Relaxed structures from a DFT study of Ag at the coherent interface of Cu(111) with two sheets of h-BN

They can include metastable forms and reference structures, such as a clean host or a free molecule. Learned potentials proposed many of the starting structures, and made any amorphous part.

A periodic cell (AgB24Cu83N24), relaxed in r2SCAN+rVV10 with the first 36 atoms held:
132
Lattice="7.5523 4.3603 0 -7.5523 4.3603 0 -1.2587 0.7267 21.7757" pbc="T T T"
B -1.233 2.163 15.722
B 1.284 2.163 15.722
N -2.492 2.89 15.715
N 0.026 2.89 15.715
N 2.543 2.89 15.715
B -5.009 4.343 15.722
B -2.492 4.343 15.722
B 0.026 4.343 15.722
B 2.543 4.343 15.722
B 5.06 4.344 15.722
N -6.268 5.07 15.715
N -3.751 5.07 15.715
N -1.233 5.07 15.715
N 1.284 5.07 15.715
N 3.802 5.07 15.715
N 6.319 5.07 15.715
B -3.751 6.523 15.722
B -1.233 6.523 15.722
B 1.284 6.523 15.722
B 3.802 6.523 15.722
N -2.491 7.25 15.715
N 0.026 7.25 15.715
N 2.543 7.25 15.715
B 0.026 8.704 15.722
Cu -2.492 2.89 18.837
Cu 0.026 2.89 18.837
Cu 2.543 2.89 18.837
Cu -6.268 5.07 18.837
Cu -3.751 5.07 18.837
Cu -1.233 5.07 18.837
Cu 1.284 5.07 18.837
Cu 3.802 5.07 18.837
Cu 6.319 5.07 18.837
Cu -2.491 7.25 18.837
Cu 0.026 7.25 18.837
Cu 2.543 7.25 18.837
Cu -2.497 2.893 1.141
Cu 0.02 2.893 1.14
Cu 2.538 2.894 1.14
Cu -6.273 5.073 1.141
Cu -3.757 5.073 1.141
Cu -1.239 5.073 1.14
Cu 1.279 5.074 1.14
Cu 3.796 5.074 1.14
Cu 6.314 5.073 1.14
Cu -2.498 7.253 1.14
Cu 0.019 7.253 1.14
Cu 2.538 7.254 1.141
Cu -3.754 2.167 3.194
Cu -1.235 2.164 3.194
Cu 1.282 2.164 3.194
Cu -5.013 4.345 3.198
Cu -2.497 4.344 3.194
Cu 0.022 4.345 3.193
Cu 2.539 4.347 3.194
Cu 5.057 4.345 3.193
Cu -3.756 6.525 3.194
Cu -1.238 6.525 3.194
Cu 1.281 6.527 3.195
Cu 0.023 8.705 3.194
Cu 0.026 1.436 5.248
Cu -1.237 3.618 5.245
Cu 1.282 3.617 5.245
Cu 3.798 3.617 5.245
Cu -2.497 5.796 5.248
Cu 0.023 5.799 5.245
Cu 2.54 5.802 5.248
Cu 5.057 5.799 5.245
Cu -1.235 7.978 5.245
Cu -6.269 3.619 5.256
Cu -3.755 3.619 5.256
Cu -5.012 5.796 5.256
Cu -2.503 2.896 7.297
Cu 0.012 2.896 7.287
Cu 2.535 2.891 7.296
Cu -6.28 5.076 7.312
Cu -3.756 5.076 7.311
Cu -1.237 5.078 7.287
Cu 1.277 5.069 7.287
Cu 3.792 5.069 7.287
Cu 6.307 5.078 7.287
Cu -2.495 7.256 7.287
Cu 0.021 7.256 7.296
Cu 2.535 7.251 7.311
Cu -1.239 2.166 9.33
Cu 1.247 2.221 9.329
Cu -2.439 4.346 9.329
Cu 0.017 4.348 9.33
Cu 2.535 4.35 9.33
Cu 5.052 4.348 9.33
Cu -1.243 6.527 9.331
Cu 1.244 6.475 9.329
Cu 3.825 6.476 9.329
Cu -3.729 6.582 9.329
Cu -0.044 8.706 9.329
Ag -5.018 4.348 9.586
N -1.237 2.165 12.49
N 1.281 2.165 12.494
B -2.495 2.891 12.485
B 0.022 2.892 12.483
B 2.54 2.892 12.485
N -5.013 4.345 12.491
N -2.495 4.345 12.494
N 0.022 4.345 12.491
N 2.54 4.345 12.49
N 5.057 4.345 12.491
B -6.275 5.073 12.49
B -3.751 5.073 12.49
B -1.236 5.072 12.483
B 1.281 5.071 12.483
B 3.799 5.071 12.483
B 6.315 5.072 12.484
N -3.754 6.526 12.494
N -1.236 6.525 12.49
N 1.281 6.524 12.495
N 3.799 6.524 12.494
B 2.54 7.248 12.49
B -2.495 7.252 12.483
B 0.022 7.251 12.486
N 0.022 8.705 12.495
Cu -1.233 2.163 20.868
Cu 1.284 2.163 20.868
Cu -5.009 4.343 20.868
Cu -2.492 4.343 20.868
Cu 0.025 4.343 20.868
Cu 2.543 4.343 20.868
Cu 5.06 4.343 20.868
Cu -3.751 6.523 20.868
Cu -1.233 6.523 20.868
Cu 1.284 6.524 20.869
Cu 3.802 6.523 20.868
Cu 0.025 8.704 20.868

A periodic cell (AgB24Cu83N24), relaxed in r2SCAN+rVV10 with the first 36 atoms held:
132
Lattice="7.5523 4.3603 0 -7.5523 4.3603 0 -1.2587 0.7267 21.7757" pbc="T T T"
B -1.233 2.163 15.722
B 1.284 2.163 15.722
N -2.492 2.89 15.715
N 0.026 2.89 15.715
N 2.543 2.89 15.715
B -5.009 4.343 15.722
B -2.492 4.343 15.722
B 0.026 4.343 15.722
B 2.543 4.343 15.722
B 5.06 4.344 15.722
N -6.268 5.07 15.715
N -3.751 5.07 15.715
N -1.233 5.07 15.715
N 1.284 5.07 15.715
N 3.802 5.07 15.715
N 6.319 5.07 15.715
B -3.751 6.523 15.722
B -1.233 6.523 15.722
B 1.284 6.523 15.722
B 3.802 6.523 15.722
N -2.491 7.25 15.715
N 0.026 7.25 15.715
N 2.543 7.25 15.715
B 0.026 8.704 15.722
Cu -2.492 2.89 18.837
Cu 0.026 2.89 18.837
Cu 2.543 2.89 18.837
Cu -6.268 5.07 18.837
Cu -3.751 5.07 18.837
Cu -1.233 5.07 18.837
Cu 1.284 5.07 18.837
Cu 3.802 5.07 18.837
Cu 6.319 5.07 18.837
Cu -2.491 7.25 18.837
Cu 0.026 7.25 18.837
Cu 2.543 7.25 18.837
Cu -2.497 2.893 1.137
Cu 0.021 2.894 1.14
Cu 2.538 2.893 1.148
Cu -6.277 5.075 1.143
Cu -3.757 5.073 1.14
Cu -1.237 5.073 1.14
Cu 1.283 5.075 1.143
Cu 3.797 5.072 1.14
Cu 6.313 5.072 1.14
Cu -2.497 7.249 1.143
Cu 0.02 7.253 1.148
Cu 2.537 7.254 1.14
Cu -1.236 2.165 3.19
Cu 1.277 2.168 3.203
Cu -2.495 4.346 3.19
Cu 2.544 4.347 3.204
Cu 5.057 4.335 3.19
Cu -5.022 4.351 3.19
Cu 0.031 4.35 3.19
Cu -3.755 6.521 3.204
Cu -1.236 6.521 3.204
Cu 1.284 6.529 3.204
Cu 3.797 6.525 3.19
Cu 0.017 8.708 3.203
Cu -3.78 3.634 5.22
Cu -1.209 3.633 5.221
Cu 5.058 5.768 5.221
Cu 0.016 1.442 5.266
Cu 1.29 3.624 5.259
Cu 3.8 3.609 5.259
Cu -5.021 5.803 5.259
Cu -2.495 5.79 5.267
Cu 0.032 5.802 5.259
Cu 2.547 5.803 5.267
Cu -1.236 7.969 5.259
Cu 1.273 7.984 5.259
Ag -2.501 2.895 7.346
Cu 0.069 2.892 7.325
Cu 2.534 2.895 7.319
Cu 3.764 5.031 7.326
Cu 6.339 5.031 7.325
Cu -6.275 5.074 7.319
Cu -3.783 5.123 7.326
Cu -1.218 5.122 7.326
Cu 1.273 5.074 7.318
Cu -2.5 7.258 7.319
Cu 0.017 7.255 7.319
Cu 2.481 7.252 7.326
Cu -1.205 2.147 9.446
Cu 1.288 2.161 9.367
Cu -5.01 4.344 9.358
Cu 0.009 4.343 9.358
Cu 2.521 4.342 9.367
Cu -2.501 4.392 9.447
Cu 5.052 4.358 9.359
Cu -3.759 6.543 9.367
Cu -1.243 6.543 9.367
Cu 1.263 6.521 9.367
Cu 3.756 6.507 9.447
Cu 0.03 8.702 9.366
N -1.237 2.166 12.474
N 1.281 2.166 12.483
B -2.496 2.892 12.467
B 0.023 2.893 12.472
B 2.539 2.892 12.477
N -5.013 4.346 12.483
N -2.496 4.346 12.474
N 0.022 4.346 12.483
N 2.539 4.346 12.484
N 5.057 4.345 12.483
B -6.272 5.073 12.476
B -3.755 5.073 12.473
B -1.236 5.073 12.473
B 1.281 5.073 12.477
B 3.798 5.072 12.473
B 6.315 5.071 12.472
N -3.754 6.526 12.484
N -1.237 6.526 12.484
N 1.28 6.526 12.484
N 3.798 6.526 12.474
B -2.496 7.253 12.476
B 0.022 7.253 12.477
B 2.538 7.253 12.473
N 0.022 8.706 12.483
Cu -1.234 2.164 20.868
Cu 1.283 2.164 20.87
Cu -5.01 4.344 20.867
Cu -2.491 4.344 20.867
Cu 0.027 4.344 20.87
Cu 2.543 4.342 20.87
Cu 5.061 4.342 20.87
Cu -3.75 6.523 20.868
Cu -1.232 6.524 20.87
Cu 1.285 6.524 20.868
Cu 3.802 6.523 20.868
Cu 0.024 8.704 20.87

A periodic cell (AgB24Cu84N24), relaxed in r2SCAN+rVV10 with the first 36 atoms held:
133
Lattice="7.5523 4.3603 0 -7.5523 4.3603 0 -1.2587 0.7267 21.7757" pbc="T T T"
B -1.233 2.163 15.722
B 1.284 2.163 15.722
N -2.492 2.89 15.715
N 0.026 2.89 15.715
N 2.543 2.89 15.715
B -5.009 4.343 15.722
B -2.492 4.343 15.722
B 0.026 4.343 15.722
B 2.543 4.343 15.722
B 5.06 4.344 15.722
N -6.268 5.07 15.715
N -3.751 5.07 15.715
N -1.233 5.07 15.715
N 1.284 5.07 15.715
N 3.802 5.07 15.715
N 6.319 5.07 15.715
B -3.751 6.523 15.722
B -1.233 6.523 15.722
B 1.284 6.523 15.722
B 3.802 6.523 15.722
N -2.491 7.25 15.715
N 0.026 7.25 15.715
N 2.543 7.25 15.715
B 0.026 8.704 15.722
Cu -2.492 2.89 18.837
Cu 0.026 2.89 18.837
Cu 2.543 2.89 18.837
Cu -6.268 5.07 18.837
Cu -3.751 5.07 18.837
Cu -1.233 5.07 18.837
Cu 1.284 5.07 18.837
Cu 3.802 5.07 18.837
Cu 6.319 5.07 18.837
Cu -2.491 7.25 18.837
Cu 0.026 7.25 18.837
Cu 2.543 7.25 18.837
Cu -2.516 2.904 1.107
Cu -0.001 2.902 1.105
Cu 2.519 2.9 1.105
Cu -6.292 5.082 1.101
Cu -3.772 5.085 1.105
Cu -1.254 5.084 1.105
Cu 1.26 5.08 1.105
Cu 3.777 5.082 1.107
Cu 6.293 5.084 1.108
Cu -2.516 7.266 1.105
Cu 0.003 7.264 1.101
Cu 2.521 7.262 1.102
Cu 1.248 2.173 3.137
Cu -5.038 4.36 3.131
Cu -2.516 4.366 3.142
Cu -0.008 4.356 3.146
Cu 2.51 4.351 3.142
Cu -3.779 6.544 3.146
Cu -1.261 6.548 3.137
Cu 1.254 6.538 3.131
Cu 3.773 6.539 3.142
Cu -0.011 8.724 3.136
Cu -1.271 2.183 3.151
Cu 5.023 4.364 3.151
Cu -0.03 1.457 5.183
Cu -3.78 3.643 5.161
Cu -1.274 3.642 5.202
Cu 1.241 3.613 5.176
Cu 3.758 3.637 5.202
Cu -5.046 5.817 5.165
Cu -2.511 5.834 5.176
Cu -0.012 5.816 5.165
Cu 2.505 5.807 5.161
Cu 5.014 5.822 5.205
Cu -1.28 8.013 5.183
Cu 1.24 8.001 5.152
Cu 2.486 7.282 7.149
Cu -2.564 2.929 7.24
Cu -0.041 2.9 7.238
Cu 2.495 2.902 7.233
Cu 1.228 5.048 7.163
Cu -6.334 5.108 7.178
Cu -3.761 5.127 7.163
Cu -1.27 5.103 7.233
Cu 3.73 5.111 7.24
Cu -2.535 7.3 7.238
Cu -0.041 7.286 7.178
Cu 6.254 5.106 7.257
Cu -4.979 4.474 9.082
Cu 1.184 6.428 9.081
Cu -1.344 2.234 9.284
Cu 1.247 2.249 9.266
Cu -0.054 4.343 9.27
Cu -2.55 4.384 9.275
Cu 2.477 4.37 9.275
Cu 4.942 4.401 9.284
Cu -1.328 6.51 9.266
Cu -3.792 6.589 9.27
Cu 3.692 6.585 9.275
Ag -0.016 8.726 9.508
Cu 1.997 7.563 10.867
N -1.154 2.121 12.601
N 1.362 2.12 12.604
B -2.408 2.846 12.643
B 0.103 2.847 12.574
B 2.621 2.846 12.576
N -2.414 4.299 12.609
N 0.104 4.301 12.578
N 2.621 4.3 12.609
N 5.138 4.298 12.601
B -3.663 5.032 12.627
B -1.155 5.026 12.576
B 1.362 5.015 12.627
B 3.883 5.021 12.643
B 6.391 5.03 12.624
N -3.674 6.479 12.578
N -1.156 6.48 12.605
B -2.415 7.207 12.574
N -4.931 4.299 12.732
B -6.199 5.038 12.684
N 1.363 6.48 12.731
B 0.089 7.208 12.685
N 0.097 8.663 12.7
N 3.895 6.471 12.755
B 2.645 7.192 12.816
Cu 1.276 2.168 20.85
Cu -1.242 6.528 20.849
Cu 0.017 8.708 20.849
Cu -1.244 2.168 20.85
Cu -5.018 4.349 20.85
Cu -2.502 4.349 20.85
Cu 0.016 4.347 20.851
Cu 2.533 4.349 20.85
Cu 5.051 4.35 20.85
Cu -3.759 6.529 20.85
Cu 1.274 6.528 20.85
Cu 3.791 6.529 20.852

A periodic cell (B24Cu84N24), relaxed in r2SCAN+rVV10 with the first 36 atoms held:
132
Lattice="7.5523 4.3603 0 -7.5523 4.3603 0 -1.2587 0.7267 21.7757" pbc="T T T"
B -1.233 2.163 15.722
B 1.284 2.163 15.722
N -2.492 2.89 15.715
N 0.026 2.89 15.715
N 2.543 2.89 15.715
B -5.009 4.343 15.722
B -2.492 4.343 15.722
B 0.026 4.343 15.722
B 2.543 4.343 15.722
B 5.06 4.344 15.722
N -6.268 5.07 15.715
N -3.751 5.07 15.715
N -1.233 5.07 15.715
N 1.284 5.07 15.715
N 3.802 5.07 15.715
N 6.319 5.07 15.715
B -3.751 6.523 15.722
B -1.233 6.523 15.722
B 1.284 6.523 15.722
B 3.802 6.523 15.722
N -2.491 7.25 15.715
N 0.026 7.25 15.715
N 2.543 7.25 15.715
B 0.026 8.704 15.722
Cu -2.492 2.89 18.837
Cu 0.026 2.89 18.837
Cu 2.543 2.89 18.837
Cu -6.268 5.07 18.837
Cu -3.751 5.07 18.837
Cu -1.233 5.07 18.837
Cu 1.284 5.07 18.837
Cu 3.802 5.07 18.837
Cu 6.319 5.07 18.837
Cu -2.491 7.25 18.837
Cu 0.026 7.25 18.837
Cu 2.543 7.25 18.837
Cu -2.499 2.894 1.145
Cu 0.018 2.894 1.145
Cu 2.535 2.894 1.145
Cu -6.276 5.074 1.145
Cu -3.758 5.074 1.145
Cu -1.241 5.074 1.145
Cu 1.277 5.074 1.145
Cu 3.794 5.074 1.145
Cu 6.312 5.074 1.145
Cu -2.499 7.254 1.145
Cu 0.018 7.254 1.145
Cu 2.535 7.254 1.145
Cu -1.24 2.166 3.202
Cu 1.277 2.166 3.202
Cu -5.016 4.346 3.202
Cu -2.499 4.346 3.202
Cu 0.019 4.346 3.202
Cu 2.536 4.346 3.202
Cu 5.054 4.346 3.202
Cu -3.757 6.526 3.202
Cu -1.24 6.526 3.202
Cu 1.277 6.527 3.202
Cu 3.795 6.526 3.202
Cu 0.019 8.707 3.202
Cu 0.02 1.438 5.259
Cu -3.757 3.619 5.259
Cu -1.239 3.619 5.258
Cu 1.278 3.619 5.258
Cu 3.796 3.619 5.258
Cu -5.015 5.799 5.259
Cu -2.498 5.799 5.258
Cu 0.02 5.799 5.258
Cu 2.537 5.799 5.258
Cu 5.055 5.799 5.258
Cu -1.239 7.979 5.258
Cu 1.279 7.979 5.259
Cu -2.504 2.895 7.309
Cu 0.014 2.895 7.309
Cu 2.531 2.895 7.309
Cu -6.28 5.075 7.309
Cu -3.763 5.075 7.309
Cu -1.245 5.075 7.309
Cu 1.272 5.076 7.309
Cu 3.79 5.076 7.309
Cu 6.308 5.075 7.309
Cu -2.504 7.256 7.309
Cu 0.014 7.256 7.309
Cu 2.531 7.256 7.309
Cu -1.245 2.169 9.342
Cu 1.272 2.169 9.343
Cu -5.021 4.349 9.345
Cu -2.504 4.349 9.343
Cu 0.014 4.349 9.342
Cu 2.531 4.349 9.342
Cu 5.049 4.349 9.342
Cu -3.763 6.529 9.343
Cu -1.245 6.529 9.342
Cu 1.272 6.529 9.343
Cu 3.79 6.529 9.343
Cu 0.014 8.709 9.343
B -2.498 2.892 12.444
B 0.02 2.892 12.444
B 2.537 2.892 12.444
B -6.274 5.072 12.444
B -3.756 5.072 12.444
B -1.239 5.072 12.444
B 1.279 5.072 12.444
B 3.796 5.072 12.444
B 6.314 5.072 12.444
B -2.497 7.252 12.444
B 0.02 7.252 12.444
B 2.537 7.252 12.444
N -1.239 2.165 12.452
N 1.279 2.165 12.452
N -5.015 4.345 12.452
N -2.498 4.345 12.452
N 0.02 4.345 12.452
N 2.537 4.345 12.452
N 5.055 4.345 12.452
N -3.756 6.525 12.452
N -1.239 6.525 12.452
N 1.279 6.525 12.452
N 3.796 6.525 12.452
N 0.02 8.706 12.452
Cu -1.234 2.164 20.871
Cu 1.283 2.163 20.871
Cu -5.01 4.344 20.871
Cu -2.493 4.344 20.871
Cu 0.024 4.344 20.871
Cu 2.542 4.344 20.871
Cu 5.059 4.344 20.871
Cu -3.752 6.524 20.871
Cu -1.234 6.524 20.871
Cu 1.283 6.524 20.871
Cu 3.801 6.524 20.871
Cu 0.024 8.704 20.871

A slab (AgB24Cu83N24), relaxed in r2SCAN+rVV10 with the first 36 atoms held:
132
Lattice="7.5523 4.3603 0 -7.5523 4.3603 0 0 0 31.69" pbc="T T F"
B -1.234 2.165 9.799
B 1.283 2.165 9.799
N -2.493 2.891 9.792
N 0.024 2.891 9.792
N 2.542 2.891 9.792
B -5.011 4.345 9.799
B -2.493 4.345 9.799
B 0.024 4.345 9.799
B 2.542 4.345 9.799
B 5.059 4.345 9.799
N -6.269 5.071 9.792
N -3.752 5.072 9.792
N -1.234 5.072 9.792
N 1.283 5.072 9.792
N 3.801 5.072 9.792
N 6.318 5.072 9.792
B -3.752 6.525 9.799
B -1.234 6.525 9.799
B 1.283 6.525 9.799
B 3.801 6.525 9.799
N -2.493 7.251 9.792
N 0.024 7.252 9.792
N 2.542 7.252 9.792
B 0.024 8.705 9.799
Cu -2.493 2.891 12.914
Cu 0.024 2.891 12.914
Cu 2.542 2.891 12.914
Cu -6.269 5.071 12.914
Cu -3.752 5.072 12.914
Cu -1.234 5.072 12.914
Cu 1.283 5.072 12.914
Cu 3.801 5.072 12.914
Cu 6.318 5.072 12.914
Cu -2.493 7.251 12.914
Cu 0.024 7.252 12.914
Cu 2.542 7.252 12.914
N -1.236 2.166 6.493
N 1.281 2.166 6.493
B -2.495 2.892 6.495
B 0.022 2.892 6.495
B 2.54 2.892 6.495
N -5.013 4.346 6.493
N -2.495 4.346 6.493
N 0.022 4.346 6.493
N 2.54 4.346 6.493
N 5.057 4.346 6.493
B -6.271 5.072 6.495
B -3.754 5.073 6.495
B -1.237 5.073 6.495
B 1.281 5.073 6.495
B 3.798 5.072 6.495
B 6.316 5.072 6.495
N -3.754 6.526 6.493
N -1.237 6.526 6.493
N 1.281 6.526 6.493
N 3.798 6.526 6.493
B -2.495 7.253 6.495
B 0.022 7.253 6.495
B 2.54 7.253 6.495
N 0.022 8.706 6.493
Cu -1.234 2.165 14.948
Cu 1.284 2.165 14.949
Cu -5.01 4.345 14.949
Cu -2.492 4.345 14.948
Cu 0.025 4.345 14.948
Cu 2.542 4.345 14.948
Cu 5.06 4.345 14.948
Cu -3.752 6.525 14.948
Cu -1.234 6.525 14.948
Cu 1.284 6.526 14.948
Cu 3.801 6.525 14.948
Cu 0.025 8.705 14.949
Cu -2.486 1.441 16.998
Cu 0.032 1.441 17
Cu -6.263 3.622 17
Cu -3.745 3.621 16.999
Cu -1.227 3.621 16.998
Cu 1.289 3.622 16.999
Cu 3.806 3.621 16.998
Cu -5.005 5.801 17
Cu -2.487 5.801 16.998
Cu 0.031 5.802 16.998
Cu 2.548 5.802 16.998
Cu -1.229 7.981 16.999
Cu -1.227 0.712 19.056
Cu -5.005 2.896 19.056
Cu -2.486 2.892 19.054
Cu 0.032 2.893 19.056
Cu 2.545 2.893 19.056
Cu -6.264 5.074 19.062
Cu -3.748 5.072 19.056
Cu -1.229 5.074 19.052
Cu 1.288 5.076 19.054
Cu 3.806 5.074 19.052
Cu -2.49 7.253 19.054
Cu 0.029 7.256 19.056
Cu -3.745 2.168 21.108
Cu -1.224 2.165 21.113
Cu 1.29 2.165 21.123
Cu -7.52 4.348 21.123
Cu -5.006 4.349 21.123
Cu -2.487 4.346 21.108
Cu 0.032 4.348 21.108
Cu 2.547 4.348 21.108
Cu 5.066 4.346 21.107
Cu -3.749 6.525 21.113
Cu -1.229 6.528 21.107
Cu 1.289 6.532 21.113
Cu -2.484 1.445 23.153
Cu 0.036 1.444 23.184
Cu -6.258 3.624 23.184
Cu -3.742 3.624 23.163
Cu -1.226 3.624 23.153
Cu 1.294 3.621 23.163
Cu 3.815 3.624 23.153
Cu -4.999 5.804 23.184
Cu -2.479 5.806 23.153
Cu 0.036 5.801 23.153
Cu 2.552 5.801 23.153
Cu -1.221 7.985 23.163
Cu -2.48 2.895 25.199
Cu 0.008 2.946 25.205
Cu 2.579 2.946 25.204
Cu -3.684 5.074 25.204
Cu -1.224 5.076 25.197
Cu 1.294 5.079 25.199
Cu 3.811 5.076 25.197
Cu 6.272 5.074 25.204
Cu 0.005 7.209 25.204
Cu 2.583 7.208 25.205
Cu -2.485 7.255 25.197
Ag -6.258 5.076 25.508

A slab (AgB24Cu84N24), relaxed in r2SCAN+rVV10 with the first 36 atoms held:
133
Lattice="7.5523 4.3603 0 -7.5523 4.3603 0 0 0 31.69" pbc="T T F"
B -1.234 2.165 9.799
B 1.283 2.165 9.799
N -2.493 2.891 9.792
N 0.024 2.891 9.792
N 2.542 2.891 9.792
B -5.011 4.345 9.799
B -2.493 4.345 9.799
B 0.024 4.345 9.799
B 2.542 4.345 9.799
B 5.059 4.345 9.799
N -6.269 5.071 9.792
N -3.752 5.072 9.792
N -1.234 5.072 9.792
N 1.283 5.072 9.792
N 3.801 5.072 9.792
N 6.318 5.072 9.792
B -3.752 6.525 9.799
B -1.234 6.525 9.799
B 1.283 6.525 9.799
B 3.801 6.525 9.799
N -2.493 7.251 9.792
N 0.024 7.252 9.792
N 2.542 7.252 9.792
B 0.024 8.705 9.799
Cu -2.493 2.891 12.914
Cu 0.024 2.891 12.914
Cu 2.542 2.891 12.914
Cu -6.269 5.071 12.914
Cu -3.752 5.072 12.914
Cu -1.234 5.072 12.914
Cu 1.283 5.072 12.914
Cu 3.801 5.072 12.914
Cu 6.318 5.072 12.914
Cu -2.493 7.251 12.914
Cu 0.024 7.252 12.914
Cu 2.542 7.252 12.914
B -1.233 0.712 6.505
N -3.751 2.166 6.502
N -1.233 2.166 6.502
N 1.284 2.166 6.502
B -5.01 2.893 6.505
B -2.492 2.893 6.505
B 0.025 2.893 6.505
B 2.543 2.893 6.505
N -7.527 4.346 6.502
N -5.009 4.346 6.502
N -2.492 4.346 6.502
N 0.025 4.346 6.502
N 2.543 4.346 6.502
N 5.06 4.346 6.502
B -6.268 5.073 6.504
B -3.751 5.073 6.505
B -1.233 5.073 6.505
B 1.284 5.073 6.505
B 3.801 5.073 6.505
N -3.751 6.526 6.502
N -1.233 6.526 6.502
N 1.284 6.526 6.502
B -2.492 7.253 6.505
B 0.025 7.253 6.505
Cu -1.235 2.165 14.947
Cu 1.284 2.165 14.947
Cu -7.528 4.345 14.948
Cu -5.01 4.346 14.947
Cu -2.493 4.345 14.946
Cu 0.025 4.344 14.947
Cu 2.542 4.345 14.946
Cu 5.06 4.346 14.947
Cu -3.751 6.526 14.948
Cu -1.233 6.525 14.947
Cu 1.283 6.525 14.947
Cu 3.8 6.526 14.947
Cu -2.489 1.443 16.998
Cu 0.03 1.443 16.996
Cu -6.262 3.621 16.996
Cu -3.745 3.623 16.997
Cu -1.229 3.621 16.997
Cu 1.29 3.621 16.997
Cu 3.807 3.624 16.997
Cu -5.002 5.803 16.998
Cu -2.485 5.801 16.997
Cu 0.031 5.799 16.998
Cu 2.546 5.801 16.997
Cu -1.229 7.982 16.996
Cu -1.231 0.716 19.047
Cu -6.261 5.076 19.047
Cu 0.03 7.253 19.047
Cu -5.004 2.894 19.053
Cu -2.491 2.897 19.058
Cu 0.03 2.895 19.053
Cu 2.551 2.897 19.057
Cu -3.743 5.077 19.057
Cu -1.229 5.071 19.058
Cu 1.289 5.071 19.058
Cu 3.802 5.077 19.058
Cu -2.488 7.255 19.053
Cu -3.749 2.17 21.121
Cu -1.231 2.169 21.104
Cu 1.293 2.169 21.104
Cu -7.521 4.349 21.091
Cu -2.487 4.349 21.127
Cu 0.031 4.345 21.121
Cu 2.548 4.349 21.127
Cu -5.002 4.351 21.104
Cu 5.064 4.351 21.104
Cu -3.742 6.531 21.12
Cu -1.227 6.526 21.104
Cu 1.288 6.526 21.104
Cu 0.036 1.442 23.142
Cu -6.26 3.626 23.142
Cu -1.221 7.987 23.141
Cu -2.482 1.445 23.162
Cu -3.749 3.628 23.174
Cu -1.222 3.616 23.175
Cu 1.293 3.616 23.174
Cu 3.821 3.628 23.173
Cu -4.999 5.805 23.161
Cu -2.474 5.811 23.173
Cu 0.036 5.805 23.163
Cu 2.546 5.811 23.175
Cu -1.248 0.732 25.181
Cu -5.012 2.904 25.225
Cu -2.493 2.903 25.209
Cu 0.035 2.884 25.226
Cu 2.563 2.903 25.205
Cu -6.234 5.093 25.181
Cu -3.732 5.085 25.205
Cu -1.223 5.067 25.208
Cu 1.292 5.067 25.209
Cu 3.802 5.084 25.207
Cu 0.035 7.231 25.182
Cu -2.471 7.265 25.222
Ag -7.515 4.356 27.246
